Relaxed surfaces of CrTaO4 (P2/c)

Miller indices refer to the conventional cell with roughly a = 4.6 Å, b = 5.6 Å, c = 5.0 Å, beta = 90.3°. A slab's termination, or an adsorbate's site, needn't be the most stable one. Unless it was free, the lattice is the bulk crystal's, which may come from another functional.

A (11-1) slab with C added as an adsorbate (1 C, 12 Cr, 48 O and 12 Ta atoms, net moment 2 μB), relaxed in RPBE with the first 44 atoms held:
73
Lattice="7.6126 0 0 0.7812 12.0117 0 0 0 23.2231" pbc="T T F"
O 5.655 5.231 6.306
O 2.239 11.236 6.306
O 6.252 0.013 6.598
O 6.744 2.817 6.6
O 2.836 6.019 6.598
O 3.328 8.823 6.6
Cr 5.297 1.61 7.177
O 3.921 3.132 7.18
Cr 1.881 7.616 7.177
O 8.118 9.138 7.18
O 3.602 0.526 7.292
O 7.799 6.532 7.292
Ta 7.213 4.467 7.35
Ta 3.797 10.473 7.35
Ta 4.162 5.094 7.463
Ta 0.746 11.1 7.463
Cr 2.401 2.011 7.783
Cr 6.598 8.017 7.783
O 1.34 3.749 8.024
O 5.537 9.755 8.024
O 0.781 0.9 8.348
O 4.978 6.906 8.348
O 6.111 4.426 8.826
O 2.695 10.432 8.826
O 5.666 1.558 9.119
O 2.25 7.564 9.119
O 3.414 5.142 9.382
O 7.611 11.148 9.382
O 2.899 2.28 9.61
O 7.096 8.286 9.61
Cr 1.854 3.998 9.942
Cr 6.051 10.003 9.942
Ta 7.486 0.975 10.083
Ta 4.07 6.981 10.083
O 0.585 5.529 10.279
O 4.781 11.535 10.279
O 0.213 2.873 10.444
O 4.409 8.879 10.444
Ta 4.34 1.421 10.64
Ta 0.924 7.427 10.64
Cr 6.556 4.404 10.781
Cr 3.14 10.41 10.781
O 1.314 0.116 11.114
O 5.51 6.122 11.114
O 4.98 3.274 11.327
O 1.567 9.309 11.389
O 2.698 6.874 11.49
O 6.156 0.845 11.606
O 2.32 4.03 11.94
O 6.444 9.949 11.911
O 3.436 1.486 12.381
O 7.621 7.523 12.416
O 7.085 4.653 12.686
O 3.706 10.701 12.764
Cr 1.838 0.4 12.935
Cr 6.046 6.326 12.935
Ta 4.238 3.368 13.233
Ta 0.802 9.351 13.262
Ta 5.293 9.689 13.318
Ta 1.21 3.966 13.422
O 4.792 7.867 13.362
O 0.645 1.884 13.456
O 1.072 11.299 13.526
Cr 6.641 0.919 13.591
O 4.521 5.268 13.611
Cr 3.079 6.768 13.833
O 5.617 2.477 14.054
O 2.089 8.475 14.199
O 1.569 5.555 14.29
O 2.765 3.16 14.417
O 6.841 9.342 14.444
O 5.696 11.67 14.404
C 5.721 0.131 15.216

A (11-1) slab with C added as an adsorbate (1 C, 12 Cr, 48 O and 12 Ta atoms), relaxed in RPBE with the first 44 atoms held:
73
Lattice="7.6126 0 0 0.7812 12.0117 0 0 0 23.2231" pbc="T T F"
O 5.655 5.231 6.306
O 2.239 11.236 6.306
O 6.252 0.013 6.598
O 6.744 2.817 6.6
O 2.836 6.019 6.598
O 3.328 8.823 6.6
Cr 5.297 1.61 7.177
O 3.921 3.132 7.18
Cr 1.881 7.616 7.177
O 8.118 9.138 7.18
O 3.602 0.526 7.292
O 7.799 6.532 7.292
Ta 7.213 4.467 7.35
Ta 3.797 10.473 7.35
Ta 4.162 5.094 7.463
Ta 0.746 11.1 7.463
Cr 2.401 2.011 7.783
Cr 6.598 8.017 7.783
O 1.34 3.749 8.024
O 5.537 9.755 8.024
O 0.781 0.9 8.348
O 4.978 6.906 8.348
O 6.111 4.426 8.826
O 2.695 10.432 8.826
O 5.666 1.558 9.119
O 2.25 7.564 9.119
O 3.414 5.142 9.382
O 7.611 11.148 9.382
O 2.899 2.28 9.61
O 7.096 8.286 9.61
Cr 1.854 3.998 9.942
Cr 6.051 10.003 9.942
Ta 7.486 0.975 10.083
Ta 4.07 6.981 10.083
O 0.585 5.529 10.279
O 4.781 11.535 10.279
O 0.213 2.873 10.444
O 4.409 8.879 10.444
Ta 4.34 1.421 10.64
Ta 0.924 7.427 10.64
Cr 6.556 4.404 10.781
Cr 3.14 10.41 10.781
O 1.314 0.116 11.114
O 5.51 6.122 11.114
O 1.578 9.251 11.338
O 4.978 3.288 11.391
O 6.113 0.861 11.503
O 2.752 6.859 11.612
O 2.303 4.079 11.906
O 6.485 9.996 11.932
O 3.417 1.513 12.416
O 7.627 7.478 12.375
O 7.058 4.652 12.735
O 3.678 10.659 12.704
Cr 6.013 6.379 12.939
Cr 1.893 0.29 12.993
Ta 4.233 3.303 13.282
Ta 0.828 9.287 13.251
Ta 1.252 4.182 13.399
O 4.84 7.887 13.428
Ta 5.406 9.913 13.42
O 0.572 1.908 13.479
Cr 3.173 6.889 13.532
O 1.032 11.207 13.461
O 4.484 5.284 13.56
Cr 6.46 0.701 13.897
O 1.657 5.797 14.129
O 2.231 8.463 14.118
O 5.49 2.385 14.227
O 5.802 11.509 14.318
O 2.668 3.27 14.427
O 6.962 9.123 14.428
C 0.806 1.118 14.509

A (11-1) slab (12 Cr, 48 O and 12 Ta atoms), relaxed in RPBE with the first 44 atoms held:
72
Lattice="7.6126 0 0 0.7812 12.0117 0 0 0 23.2231" pbc="T T F"
O 5.655 5.231 6.306
O 2.239 11.236 6.306
O 6.252 0.013 6.598
O 6.744 2.817 6.6
O 2.836 6.019 6.598
O 3.328 8.823 6.6
Cr 5.297 1.61 7.177
O 3.921 3.132 7.18
Cr 1.881 7.616 7.177
O 8.118 9.138 7.18
O 3.602 0.526 7.292
O 7.799 6.532 7.292
Ta 7.213 4.467 7.35
Ta 3.797 10.473 7.35
Ta 4.162 5.094 7.463
Ta 0.746 11.1 7.463
Cr 2.401 2.011 7.783
Cr 6.598 8.017 7.783
O 1.34 3.749 8.024
O 5.537 9.755 8.024
O 0.781 0.9 8.348
O 4.978 6.906 8.348
O 6.111 4.426 8.826
O 2.695 10.432 8.826
O 5.666 1.558 9.119
O 2.25 7.564 9.119
O 3.414 5.142 9.382
O 7.611 11.148 9.382
O 2.899 2.28 9.61
O 7.096 8.286 9.61
Cr 1.854 3.998 9.942
Cr 6.051 10.003 9.942
Ta 7.486 0.975 10.083
Ta 4.07 6.981 10.083
O 0.585 5.529 10.279
O 4.781 11.535 10.279
O 0.213 2.873 10.444
O 4.409 8.879 10.444
Ta 4.34 1.421 10.64
Ta 0.924 7.427 10.64
Cr 6.556 4.404 10.781
Cr 3.14 10.41 10.781
O 1.314 0.116 11.114
O 5.51 6.122 11.114
O 4.995 3.26 11.341
O 1.58 9.266 11.341
O 6.16 0.838 11.603
O 2.744 6.844 11.603
O 2.301 3.975 11.897
O 6.497 9.981 11.897
O 3.432 1.495 12.374
O 7.629 7.501 12.375
O 7.07 4.653 12.698
O 3.654 10.658 12.698
Cr 1.813 0.385 12.939
Cr 6.01 6.391 12.94
Ta 4.248 3.309 13.26
Ta 0.832 9.315 13.26
O 0.611 1.869 13.431
Ta 1.198 3.934 13.372
O 4.808 7.876 13.431
Ta 5.395 9.939 13.372
Cr 6.528 0.786 13.546
O 4.489 5.27 13.545
Cr 3.113 6.792 13.546
O 1.074 11.276 13.544
O 5.574 2.383 14.125
O 1.667 5.585 14.123
O 2.158 8.389 14.125
O 5.864 11.59 14.123
O 2.754 3.17 14.417
O 6.951 9.176 14.417
